Relaxed structures from a DFT study of Ir(acac)2 adsorbed on Ir(211)

They can include metastable forms and reference structures, such as a clean host or a free molecule. Learned potentials proposed many of the starting structures, and made any amorphous part.

A slab (C10H14Ir121O4), relaxed in rev-vdW-DF2 with the first 60 atoms held:
149
Lattice="13.643 0 0 -2.7286 13.3674 0 0 0 25" pbc="T T F"
Ir 6.822 0 6
Ir -0.273 1.337 6
Ir 6.276 2.674 6
Ir -0.819 4.01 6
Ir 5.73 5.347 6
Ir -1.364 6.684 6
Ir 5.184 8.02 6
Ir -1.91 9.357 6
Ir 4.639 10.694 6
Ir -2.456 12.031 6
Ir 2.183 0.446 6.788
Ir 8.732 1.782 6.788
Ir 1.637 3.119 6.788
Ir 8.186 4.456 6.788
Ir 1.091 5.792 6.788
Ir 7.64 7.129 6.788
Ir 0.546 8.466 6.788
Ir 7.094 9.803 6.788
Ir 0 11.139 6.788
Ir 6.549 12.476 6.788
Ir 11.187 0.891 7.575
Ir 4.093 2.228 7.575
Ir 10.642 3.565 7.575
Ir 3.547 4.901 7.575
Ir 10.096 6.238 7.575
Ir 3.002 7.575 7.575
Ir 9.55 8.912 7.575
Ir 2.456 10.248 7.575
Ir 9.004 11.585 7.575
Ir 1.91 12.922 7.575
Ir 0 0 8.363
Ir 6.549 1.337 8.363
Ir -0.546 2.674 8.363
Ir 6.003 4.01 8.363
Ir -1.091 5.347 8.363
Ir 5.457 6.684 8.363
Ir -1.637 8.02 8.363
Ir 4.912 9.357 8.363
Ir -2.183 10.694 8.363
Ir 4.366 12.031 8.363
Ir 9.004 0.446 9.151
Ir 1.91 1.782 9.151
Ir 8.459 3.119 9.151
Ir 1.364 4.456 9.151
Ir 7.913 5.792 9.151
Ir 0.819 7.129 9.151
Ir 7.367 8.466 9.151
Ir 0.273 9.803 9.151
Ir 6.822 11.139 9.151
Ir -0.273 12.476 9.151
Ir 4.366 0.891 9.938
Ir 10.914 2.228 9.938
Ir 3.82 3.565 9.938
Ir 10.369 4.901 9.938
Ir 3.274 6.238 9.938
Ir 9.823 7.575 9.938
Ir 2.729 8.912 9.938
Ir 9.277 10.248 9.938
Ir 2.183 11.585 9.938
Ir 8.732 12.922 9.938
Ir 13.348 1.332 10.722
Ir 6.242 2.666 10.723
Ir 12.8 4.003 10.722
Ir 5.702 5.344 10.723
Ir 12.252 6.679 10.717
Ir 5.159 8.016 10.715
Ir 11.709 9.355 10.722
Ir 4.611 10.687 10.722
Ir 11.166 12.028 10.721
Ir 4.06 13.361 10.723
Ir 1.057 5.786 11.447
Ir 0.511 8.459 11.447
Ir 2.16 0.441 11.46
Ir 8.688 1.773 11.461
Ir 1.609 3.11 11.455
Ir 8.147 4.448 11.458
Ir 7.602 7.123 11.454
Ir 7.058 9.796 11.454
Ir -0.028 11.138 11.456
Ir 6.513 12.469 11.458
Ir 11.193 0.892 12.26
Ir 4.104 2.228 12.328
Ir 10.642 3.564 12.258
Ir 3.557 4.881 12.276
Ir 10.1 6.24 12.257
Ir 3.004 7.576 12.258
Ir 9.552 8.914 12.258
Ir 2.457 10.271 12.275
Ir 9.013 11.588 12.259
Ir 1.92 12.927 12.327
Ir 13.641 0.001 13.149
Ir 6.549 1.337 13.136
Ir 6.011 4.01 13.125
Ir 12.534 5.343 13.144
Ir 5.456 6.682 13.141
Ir 11.988 8.019 13.144
Ir 4.91 9.361 13.142
Ir 4.373 12.036 13.127
Ir 13.091 2.67 13.151
Ir 11.452 10.698 13.153
Ir 8.995 0.445 13.786
Ir 1.885 1.779 13.778
Ir 8.448 3.115 13.786
Ir 1.32 4.464 13.764
Ir 7.898 5.793 13.779
Ir 0.767 7.119 13.767
Ir 7.347 8.463 13.783
Ir 0.235 9.779 13.763
Ir 6.81 11.136 13.78
Ir -0.298 12.473 13.777
Ir 10.817 2.209 14.506
Ir 10.267 4.883 14.503
Ir 3.148 6.255 14.479
Ir 9.721 7.557 14.503
Ir 2.619 8.848 14.479
Ir 9.178 10.227 14.504
Ir 8.634 12.9 14.505
Ir 4.26 0.87 14.58
Ir 3.714 3.599 14.574
Ir 2.1 11.514 14.57
H 6.123 5.687 16.379
H 4.977 10.404 16.401
H 5.728 12.018 16.639
C 3.998 4.08 16.714
H 7.395 4.457 16.698
C 2.424 11.164 16.733
H 3.81 5.156 16.829
H 0.727 3.252 16.942
C 5.39 3.725 16.878
H 1.457 4.887 16.904
H 0.334 9.514 16.88
H 2.629 10.092 16.854
H -0.926 10.787 16.944
C 3.6 11.994 16.877
Ir 4.61 0.945 17.037
O 5.823 2.532 17.028
C 6.402 4.819 16.995
C 4.939 11.336 16.983
O 3.581 13.264 17.032
C 2.868 3.25 17.064
C 1.075 11.538 17.086
O 2.939 1.993 17.334
C 1.534 3.882 17.339
C 0.05 10.472 17.336
O 0.691 12.737 17.339
H 6.448 5.145 18.049
H 5.128 11.093 18.044
H 1.404 3.95 18.433
H -0.051 10.336 18.427

A slab (C10H14Ir121O4), relaxed in rev-vdW-DF2 with the first 60 atoms held:
149
Lattice="13.643 0 0 -2.7286 13.3674 0 0 0 25" pbc="T T F"
Ir 6.822 0 6
Ir -0.273 1.337 6
Ir 6.276 2.674 6
Ir -0.819 4.01 6
Ir 5.73 5.347 6
Ir -1.364 6.684 6
Ir 5.184 8.02 6
Ir -1.91 9.357 6
Ir 4.639 10.694 6
Ir -2.456 12.031 6
Ir 2.183 0.446 6.788
Ir 8.732 1.782 6.788
Ir 1.637 3.119 6.788
Ir 8.186 4.456 6.788
Ir 1.091 5.792 6.788
Ir 7.64 7.129 6.788
Ir 0.546 8.466 6.788
Ir 7.094 9.803 6.788
Ir 0 11.139 6.788
Ir 6.549 12.476 6.788
Ir 11.187 0.891 7.575
Ir 4.093 2.228 7.575
Ir 10.642 3.565 7.575
Ir 3.547 4.901 7.575
Ir 10.096 6.238 7.575
Ir 3.002 7.575 7.575
Ir 9.55 8.912 7.575
Ir 2.456 10.248 7.575
Ir 9.004 11.585 7.575
Ir 1.91 12.922 7.575
Ir 0 0 8.363
Ir 6.549 1.337 8.363
Ir -0.546 2.674 8.363
Ir 6.003 4.01 8.363
Ir -1.091 5.347 8.363
Ir 5.457 6.684 8.363
Ir -1.637 8.02 8.363
Ir 4.912 9.357 8.363
Ir -2.183 10.694 8.363
Ir 4.366 12.031 8.363
Ir 9.004 0.446 9.151
Ir 1.91 1.782 9.151
Ir 8.459 3.119 9.151
Ir 1.364 4.456 9.151
Ir 7.913 5.792 9.151
Ir 0.819 7.129 9.151
Ir 7.367 8.466 9.151
Ir 0.273 9.803 9.151
Ir 6.822 11.139 9.151
Ir -0.273 12.476 9.151
Ir 4.366 0.891 9.938
Ir 10.914 2.228 9.938
Ir 3.82 3.565 9.938
Ir 10.369 4.901 9.938
Ir 3.274 6.238 9.938
Ir 9.823 7.575 9.938
Ir 2.729 8.912 9.938
Ir 9.277 10.248 9.938
Ir 2.183 11.585 9.938
Ir 8.732 12.922 9.938
Ir 13.347 1.334 10.724
Ir 6.25 2.669 10.712
Ir 12.798 4.005 10.723
Ir 5.702 5.332 10.713
Ir 12.258 6.676 10.72
Ir 5.157 8.012 10.719
Ir 11.701 9.354 10.721
Ir 4.609 10.691 10.716
Ir 11.166 12.029 10.72
Ir 4.065 13.358 10.712
Ir 8.699 1.772 11.446
Ir 7.604 7.122 11.45
Ir 6.514 12.467 11.447
Ir 2.151 0.448 11.463
Ir 1.611 3.118 11.453
Ir 8.15 4.446 11.463
Ir 1.062 5.788 11.464
Ir 0.505 8.459 11.461
Ir 7.064 9.798 11.453
Ir -0.035 11.131 11.463
Ir 11.191 0.905 12.256
Ir 4.104 2.247 12.27
Ir 10.65 3.591 12.294
Ir 3.527 4.913 12.267
Ir 10.085 6.227 12.299
Ir 2.993 7.58 12.289
Ir 9.566 8.893 12.292
Ir 2.465 10.233 12.288
Ir 9.02 11.578 12.257
Ir 1.917 12.913 12.264
Ir 6.542 1.33 13.121
Ir -1.083 5.355 13.143
Ir 5.447 6.711 13.095
Ir 11.977 8.024 13.127
Ir 4.923 9.352 13.11
Ir -2.177 10.694 13.144
Ir 4.362 12.022 13.143
Ir 10.904 13.363 13.136
Ir -0.535 2.683 13.157
Ir 6.036 3.987 13.235
Ir 8.98 0.42 13.777
Ir 1.908 1.796 13.789
Ir 8.449 3.052 13.762
Ir 1.347 4.435 13.779
Ir 7.862 5.81 13.772
Ir 0.774 7.142 13.77
Ir 7.371 8.491 13.78
Ir 0.26 9.788 13.792
Ir 6.796 11.149 13.773
Ir -0.3 12.487 13.783
Ir 4.27 0.864 14.504
Ir 10.828 2.16 14.496
Ir 9.171 10.27 14.504
Ir 2.066 11.584 14.504
Ir 8.634 12.901 14.497
Ir 3.81 3.558 14.551
Ir 10.261 4.838 14.605
Ir 3.2 6.181 14.552
Ir 9.725 7.564 14.574
Ir 2.664 8.905 14.572
Ir 5.595 5.462 15.344
H -1.207 6.681 16.48
O 9.829 7.131 16.519
H 5.376 10.395 16.523
H 6.894 2.781 16.55
O 7.38 5.334 16.613
C 10.431 5.921 16.576
O 2.565 6.344 16.569
O 5.386 7.185 16.6
C 3.378 8.594 16.616
C 9.687 4.678 16.721
C 4.833 8.312 16.681
C 8.249 4.429 16.781
H 6.754 9.263 16.793
H 8.57 2.28 16.97
H 12.342 4.988 17.042
C 2.469 7.526 17.02
C 5.707 9.481 17.041
C 7.794 3.039 17.129
C 11.853 5.971 17.084
H 3.164 9.544 17.122
H 10.275 3.86 17.15
H 0.771 8.624 17.696
C 1.416 7.803 18.049
H 11.838 6.33 18.128
H 5.629 9.659 18.128
H 7.511 3.043 18.198
H 0.809 6.909 18.224
H 1.88 8.136 18.991

A slab (C10H14Ir121O4), relaxed in rev-vdW-DF2 with the first 60 atoms held:
149
Lattice="13.643 0 0 -2.7286 13.3674 0 0 0 25" pbc="T T F"
Ir 6.822 0 6
Ir -0.273 1.337 6
Ir 6.276 2.674 6
Ir -0.819 4.01 6
Ir 5.73 5.347 6
Ir -1.364 6.684 6
Ir 5.184 8.02 6
Ir -1.91 9.357 6
Ir 4.639 10.694 6
Ir -2.456 12.031 6
Ir 2.183 0.446 6.788
Ir 8.732 1.782 6.788
Ir 1.637 3.119 6.788
Ir 8.186 4.456 6.788
Ir 1.091 5.792 6.788
Ir 7.64 7.129 6.788
Ir 0.546 8.466 6.788
Ir 7.094 9.803 6.788
Ir 0 11.139 6.788
Ir 6.549 12.476 6.788
Ir 11.187 0.891 7.575
Ir 4.093 2.228 7.575
Ir 10.642 3.565 7.575
Ir 3.547 4.901 7.575
Ir 10.096 6.238 7.575
Ir 3.002 7.575 7.575
Ir 9.55 8.912 7.575
Ir 2.456 10.248 7.575
Ir 9.004 11.585 7.575
Ir 1.91 12.922 7.575
Ir 0 0 8.363
Ir 6.549 1.337 8.363
Ir -0.546 2.674 8.363
Ir 6.003 4.01 8.363
Ir -1.091 5.347 8.363
Ir 5.457 6.684 8.363
Ir -1.637 8.02 8.363
Ir 4.912 9.357 8.363
Ir -2.183 10.694 8.363
Ir 4.366 12.031 8.363
Ir 9.004 0.446 9.151
Ir 1.91 1.782 9.151
Ir 8.459 3.119 9.151
Ir 1.364 4.456 9.151
Ir 7.913 5.792 9.151
Ir 0.819 7.129 9.151
Ir 7.367 8.466 9.151
Ir 0.273 9.803 9.151
Ir 6.822 11.139 9.151
Ir -0.273 12.476 9.151
Ir 4.366 0.891 9.938
Ir 10.914 2.228 9.938
Ir 3.82 3.565 9.938
Ir 10.369 4.901 9.938
Ir 3.274 6.238 9.938
Ir 9.823 7.575 9.938
Ir 2.729 8.912 9.938
Ir 9.277 10.248 9.938
Ir 2.183 11.585 9.938
Ir 8.732 12.922 9.938
Ir 13.342 1.334 10.716
Ir 6.254 2.67 10.716
Ir 12.796 4.005 10.709
Ir 5.704 5.345 10.723
Ir 12.257 6.68 10.711
Ir 5.156 8.018 10.72
Ir 11.704 9.365 10.716
Ir 4.623 10.687 10.713
Ir 11.161 12.032 10.715
Ir 4.072 13.364 10.723
Ir 2.15 0.439 11.473
Ir 8.694 1.776 11.464
Ir 1.605 3.111 11.45
Ir 8.149 4.454 11.461
Ir 1.057 5.788 11.454
Ir 7.611 7.124 11.46
Ir 0.51 8.473 11.466
Ir 7.069 9.792 11.461
Ir -0.047 11.149 11.502
Ir 6.51 12.464 11.466
Ir 4.095 2.223 12.248
Ir 10.101 6.232 12.248
Ir 11.19 0.903 12.263
Ir 10.639 3.588 12.29
Ir 3.554 4.903 12.257
Ir 3.006 7.587 12.26
Ir 9.546 8.881 12.274
Ir 2.451 10.273 12.282
Ir 9.01 11.572 12.271
Ir 1.899 12.918 12.273
Ir 13.631 0.008 13.109
Ir 6.54 1.336 13.141
Ir 13.092 2.686 13.138
Ir 5.987 3.997 13.136
Ir -1.086 5.359 13.111
Ir -1.617 8.007 13.103
Ir 4.911 9.366 13.142
Ir 4.325 12.027 13.132
Ir 5.461 6.688 13.151
Ir -2.178 10.721 13.181
Ir 8.986 0.432 13.784
Ir 1.883 1.826 13.765
Ir 8.427 3.122 13.784
Ir 1.344 4.459 13.783
Ir 7.883 5.787 13.773
Ir 0.824 7.107 13.787
Ir 7.339 8.469 13.783
Ir 0.245 9.785 13.835
Ir 6.798 11.139 13.786
Ir -0.319 12.53 13.881
Ir 10.8 2.204 14.504
Ir 3.731 3.565 14.501
Ir 10.298 4.857 14.526
Ir 3.191 6.213 14.501
Ir 2.646 8.864 14.503
Ir 9.216 10.255 14.512
Ir 8.623 12.916 14.504
Ir 4.314 0.914 14.566
Ir 9.758 7.579 14.596
Ir 2.126 11.532 14.574
Ir 11.637 9.282 15.352
C -0.475 12.995 16.028
H 1.684 0.562 16.142
H 10.429 12.794 16.243
O -0.975 7.628 16.338
C 10.547 6.524 16.413
O 1.8 12.184 16.412
C 0.966 13.28 16.397
C 11.995 6.592 16.599
O -0.888 10.691 16.624
C -1.285 11.888 16.562
H 0.062 5.318 16.695
C 9.755 7.776 16.713
H 10.066 5.609 16.805
O 10.454 8.894 17.005
C 10.989 12.265 17.049
H 12.162 4.5 17.122
C -0.909 5.433 17.199
H 7.923 6.727 17.176
H 7.82 8.509 17.274
H 10.425 11.382 17.372
C 8.461 7.638 17.472
C 3.914 0.795 17.61
H 3.284 1.693 17.562
H 4.967 1.099 17.681
H -2.558 12.983 17.881
H -0.715 5.657 18.262
H 3.659 0.225 18.523
H 8.675 7.602 18.555

A slab (C10H14Ir121O4), relaxed in rev-vdW-DF2 with the first 60 atoms held:
149
Lattice="13.643 0 0 -2.7286 13.3674 0 0 0 25" pbc="T T F"
Ir 6.822 0 6
Ir -0.273 1.337 6
Ir 6.276 2.674 6
Ir -0.819 4.01 6
Ir 5.73 5.347 6
Ir -1.364 6.684 6
Ir 5.184 8.02 6
Ir -1.91 9.357 6
Ir 4.639 10.694 6
Ir -2.456 12.031 6
Ir 2.183 0.446 6.788
Ir 8.732 1.782 6.788
Ir 1.637 3.119 6.788
Ir 8.186 4.456 6.788
Ir 1.091 5.792 6.788
Ir 7.64 7.129 6.788
Ir 0.546 8.466 6.788
Ir 7.094 9.803 6.788
Ir 0 11.139 6.788
Ir 6.549 12.476 6.788
Ir 11.187 0.891 7.575
Ir 4.093 2.228 7.575
Ir 10.642 3.565 7.575
Ir 3.547 4.901 7.575
Ir 10.096 6.238 7.575
Ir 3.002 7.575 7.575
Ir 9.55 8.912 7.575
Ir 2.456 10.248 7.575
Ir 9.004 11.585 7.575
Ir 1.91 12.922 7.575
Ir 0 0 8.363
Ir 6.549 1.337 8.363
Ir -0.546 2.674 8.363
Ir 6.003 4.01 8.363
Ir -1.091 5.347 8.363
Ir 5.457 6.684 8.363
Ir -1.637 8.02 8.363
Ir 4.912 9.357 8.363
Ir -2.183 10.694 8.363
Ir 4.366 12.031 8.363
Ir 9.004 0.446 9.151
Ir 1.91 1.782 9.151
Ir 8.459 3.119 9.151
Ir 1.364 4.456 9.151
Ir 7.913 5.792 9.151
Ir 0.819 7.129 9.151
Ir 7.367 8.466 9.151
Ir 0.273 9.803 9.151
Ir 6.822 11.139 9.151
Ir -0.273 12.476 9.151
Ir 4.366 0.891 9.938
Ir 10.914 2.228 9.938
Ir 3.82 3.565 9.938
Ir 10.369 4.901 9.938
Ir 3.274 6.238 9.938
Ir 9.823 7.575 9.938
Ir 2.729 8.912 9.938
Ir 9.277 10.248 9.938
Ir 2.183 11.585 9.938
Ir 8.732 12.922 9.938
Ir 13.345 1.33 10.717
Ir 6.251 2.669 10.712
Ir 12.799 4.008 10.721
Ir 5.705 5.342 10.719
Ir 12.248 6.676 10.722
Ir 5.154 8.022 10.714
Ir 11.72 9.353 10.714
Ir 4.606 10.695 10.706
Ir 11.163 12.024 10.722
Ir 4.063 13.365 10.714
Ir 8.696 1.778 11.447
Ir 6.516 12.474 11.447
Ir 2.146 0.435 11.456
Ir 1.599 3.113 11.458
Ir 8.156 4.454 11.456
Ir 1.065 5.786 11.461
Ir 7.605 7.126 11.461
Ir 0.514 8.451 11.47
Ir 7.057 9.796 11.468
Ir -0.024 11.124 11.462
Ir 11.195 0.883 12.255
Ir 4.095 2.236 12.265
Ir 10.648 3.581 12.258
Ir 3.544 4.909 12.264
Ir 10.105 6.268 12.298
Ir 2.993 7.55 12.28
Ir 9.547 8.919 12.292
Ir 2.468 10.206 12.308
Ir 9.018 11.56 12.288
Ir 1.918 12.915 12.26
Ir 6.539 1.341 13.137
Ir 13.081 2.661 13.136
Ir 6.007 4.02 13.126
Ir 5.469 6.659 13.114
Ir 12.003 8.025 13.143
Ir 11.455 10.689 13.124
Ir 4.361 12.035 13.119
Ir 10.914 13.355 13.141
Ir -1.084 5.354 13.159
Ir 4.94 9.396 13.154
Ir 8.968 0.462 13.774
Ir 1.878 1.77 13.777
Ir 8.431 3.105 13.777
Ir 1.338 4.439 13.773
Ir 7.926 5.77 13.79
Ir 0.784 7.127 13.776
Ir 7.316 8.431 13.801
Ir 0.278 9.792 13.793
Ir 6.791 11.198 13.764
Ir -0.289 12.461 13.781
Ir 4.254 0.861 14.497
Ir 10.811 2.213 14.498
Ir 3.724 3.5 14.49
Ir 10.282 4.842 14.507
Ir 2.083 11.586 14.511
Ir 8.622 12.956 14.494
Ir 3.199 6.185 14.636
Ir 9.727 7.558 14.576
Ir 2.749 8.963 14.587
Ir 9.17 10.275 14.594
Ir 5.137 7.996 15.334
H -1.682 9.39 16.398
O 9.692 8.035 16.515
O 5.759 6.475 16.629
C 2.752 6.939 16.614
O 3.369 8.18 16.622
C 9.818 9.379 16.568
H 5.381 11.043 16.642
H 0.769 7.779 16.701
O 6.775 8.848 16.678
C 8.688 10.281 16.729
C 3.508 5.696 16.754
C 7.253 10 16.825
C 4.935 5.579 16.97
H 0.836 6.021 17.015
C 11.18 9.851 17.019
H 11.28 10.943 16.958
H 6.777 12.129 16.963
H 2.919 4.849 17.116
H 8.963 11.259 17.138
C 1.353 6.977 17.175
C 6.338 11.145 17.174
H 4.988 3.453 17.27
H 6.565 4.291 17.48
C 5.484 4.361 17.649
H 11.333 9.529 18.064
H 1.409 7.181 18.258
H 6.126 11.076 18.256
H 5.287 4.423 18.733

A slab (C10H14Ir121O4), relaxed in rev-vdW-DF2 with the first 60 atoms held:
149
Lattice="13.643 0 0 -2.7286 13.3674 0 0 0 25" pbc="T T F"
Ir 6.822 0 6
Ir -0.273 1.337 6
Ir 6.276 2.674 6
Ir -0.819 4.01 6
Ir 5.73 5.347 6
Ir -1.364 6.684 6
Ir 5.184 8.02 6
Ir -1.91 9.357 6
Ir 4.639 10.694 6
Ir -2.456 12.031 6
Ir 2.183 0.446 6.788
Ir 8.732 1.782 6.788
Ir 1.637 3.119 6.788
Ir 8.186 4.456 6.788
Ir 1.091 5.792 6.788
Ir 7.64 7.129 6.788
Ir 0.546 8.466 6.788
Ir 7.094 9.803 6.788
Ir 0 11.139 6.788
Ir 6.549 12.476 6.788
Ir 11.187 0.891 7.575
Ir 4.093 2.228 7.575
Ir 10.642 3.565 7.575
Ir 3.547 4.901 7.575
Ir 10.096 6.238 7.575
Ir 3.002 7.575 7.575
Ir 9.55 8.912 7.575
Ir 2.456 10.248 7.575
Ir 9.004 11.585 7.575
Ir 1.91 12.922 7.575
Ir 0 0 8.363
Ir 6.549 1.337 8.363
Ir -0.546 2.674 8.363
Ir 6.003 4.01 8.363
Ir -1.091 5.347 8.363
Ir 5.457 6.684 8.363
Ir -1.637 8.02 8.363
Ir 4.912 9.357 8.363
Ir -2.183 10.694 8.363
Ir 4.366 12.031 8.363
Ir 9.004 0.446 9.151
Ir 1.91 1.782 9.151
Ir 8.459 3.119 9.151
Ir 1.364 4.456 9.151
Ir 7.913 5.792 9.151
Ir 0.819 7.129 9.151
Ir 7.367 8.466 9.151
Ir 0.273 9.803 9.151
Ir 6.822 11.139 9.151
Ir -0.273 12.476 9.151
Ir 4.366 0.891 9.938
Ir 10.914 2.228 9.938
Ir 3.82 3.565 9.938
Ir 10.369 4.901 9.938
Ir 3.274 6.238 9.938
Ir 9.823 7.575 9.938
Ir 2.729 8.912 9.938
Ir 9.277 10.248 9.938
Ir 2.183 11.585 9.938
Ir 8.732 12.922 9.938
Ir 13.344 1.334 10.722
Ir 6.247 2.673 10.713
Ir 12.814 4.003 10.719
Ir 5.696 5.353 10.702
Ir 12.255 6.671 10.722
Ir 5.156 8.016 10.715
Ir 11.703 9.353 10.718
Ir 4.614 10.687 10.715
Ir 11.163 12.028 10.722
Ir 4.067 13.357 10.718
Ir 7.611 7.126 11.448
Ir 2.154 0.44 11.461
Ir 8.69 1.777 11.466
Ir 1.613 3.105 11.464
Ir 8.152 4.442 11.464
Ir 1.07 5.777 11.461
Ir 0.501 8.452 11.462
Ir 7.065 9.795 11.45
Ir -0.036 11.134 11.459
Ir 6.515 12.467 11.454
Ir 11.193 0.906 12.26
Ir 4.088 2.202 12.28
Ir 10.643 3.582 12.29
Ir 3.552 4.864 12.299
Ir 10.102 6.23 12.277
Ir 3.008 7.571 12.26
Ir 9.567 8.891 12.293
Ir 2.457 10.254 12.265
Ir 9.015 11.576 12.256
Ir 1.901 12.933 12.267
Ir 6.549 1.309 13.134
Ir 6.023 4.048 13.112
Ir 12.531 5.349 13.134
Ir 5.456 6.691 13.125
Ir 12 8.016 13.13
Ir 4.916 9.352 13.136
Ir 11.452 10.684 13.138
Ir 4.365 12.025 13.13
Ir 0.006 0.005 13.16
Ir -0.547 2.688 13.159
Ir 7.865 5.839 13.748
Ir 8.998 0.403 13.787
Ir 1.879 1.778 13.777
Ir 8.41 3.038 13.826
Ir 1.36 4.447 13.792
Ir 0.805 7.115 13.782
Ir 7.364 8.473 13.785
Ir 0.247 9.794 13.78
Ir 6.795 11.132 13.778
Ir -0.296 12.467 13.779
Ir 10.817 2.16 14.503
Ir 3.175 6.24 14.508
Ir 2.62 8.882 14.498
Ir 9.174 10.264 14.505
Ir 2.088 11.521 14.491
Ir 8.643 12.89 14.499
Ir 4.335 0.839 14.646
Ir 3.82 3.623 14.575
Ir 10.186 4.853 14.582
Ir 9.746 7.569 14.575
Ir 6.246 2.761 15.326
O 10.154 7.075 16.472
C 3.86 1.611 16.596
O 4.404 2.886 16.571
O 6.929 4.343 16.6
C 9.31 4.788 16.556
C 10.416 5.742 16.571
O 6.918 1.351 16.726
H 1.824 2.316 16.667
H -1.094 5.937 16.727
H 7.437 7.23 16.706
C 4.705 0.429 16.77
C 7.887 5.141 16.79
H 9.528 3.778 16.928
C 6.129 0.412 17.04
H 2.015 0.58 17.044
H 3.741 11.677 17.131
H 1.441 12.92 17.146
C 2.465 1.574 17.165
C 11.725 5.427 17.246
H 11.922 4.346 17.252
C 7.518 6.433 17.465
C 3.99 12.58 17.717
H 5.079 12.679 17.782
H 6.537 6.312 17.941
H 2.512 1.822 18.24
H 8.284 6.754 18.183
H 11.692 5.795 18.286
H 3.558 12.45 18.722
